Relaxed crystal structures

LiSr2Pt4Si3 (P-4m2), relaxed in r2SCAN:
{"group": "P-4m2", "cell": {"a": 4.268, "c": 10.046}, "sites": [["Li", "1a", 0, 0, 0], ["Sr", "2g", 0, 0.5, 0.2442], ["Pt", "1c", 0.5, 0.5, 0.5], ["Pt", "1d", 0, 0, 0.5], ["Pt", "2g", 0, 0.5, 0.8682], ["Si", "1b", 0.5, 0.5, 0], ["Si", "2g", 0, 0.5, 0.6253]]}

Sr2Pt2Sn (C2/c), relaxed in r2SCAN:
{"group": "C2/c", "cell": {"a": 10.199, "b": 5.977, "c": 8.432, "beta": 102.81}, "sites": [["Sr", "8f", 0.1493, 0.1387, 0.1481], ["Pt", "8f", 0.1346, 0.3652, 0.4986], ["Sn", "4e", 0, 0.6281, 0.25]]}

Sr2Pt3Al5 (Ibam), relaxed in r2SCAN:
{"group": "Ibam", "cell": {"a": 10.571, "b": 12.546, "c": 5.969}, "sites": [["Sr", "8j", 0.2306, 0.3632, 0], ["Pt", "4a", 0, 0, 0.25], ["Pt", "8j", 0.1083, 0.6359, 0], ["Al", "4b", 0.5, 0, 0.25], ["Al", "8g", 0, 0.2234, 0.25], ["Al", "8j", 0.155, 0.0979, 0]]}

Sr2Pt2Sn (Fdd2), relaxed in r2SCAN:
{"group": "Fdd2", "cell": {"a": 10.315, "b": 16.609, "c": 5.938}, "sites": [["Sr", "16b", 0.8328, 0.0481, 0.515], ["Pt", "16b", 0.085, 0.1249, 0.2705], ["Sn", "8a", 0, 0, 0.022]]}

Sr2Pt4In3 (Cmce), relaxed in PBEsol:
{"group": "Cmce", "cell": {"a": 6.007, "b": 16.669, "c": 7.572}, "sites": [["Sr", "8f", 0, 0.0991, 0.4089], ["Pt", "8e", 0.25, 0.4268, 0.25], ["Pt", "8f", 0, 0.1699, 0.0162], ["In", "4a", 0, 0, 0], ["In", "8e", 0.25, 0.2616, 0.25]]}

PtIn (P6/mmm), no spin, relaxed in r2SCAN:
{"group": "P6/mmm", "cell": {"a": 5.589, "c": 4.553}, "sites": [["Pt", "3f", 0.5, 0, 0], ["In", "1a", 0, 0, 0], ["In", "2d", "1/3", "2/3", 0.5]]}
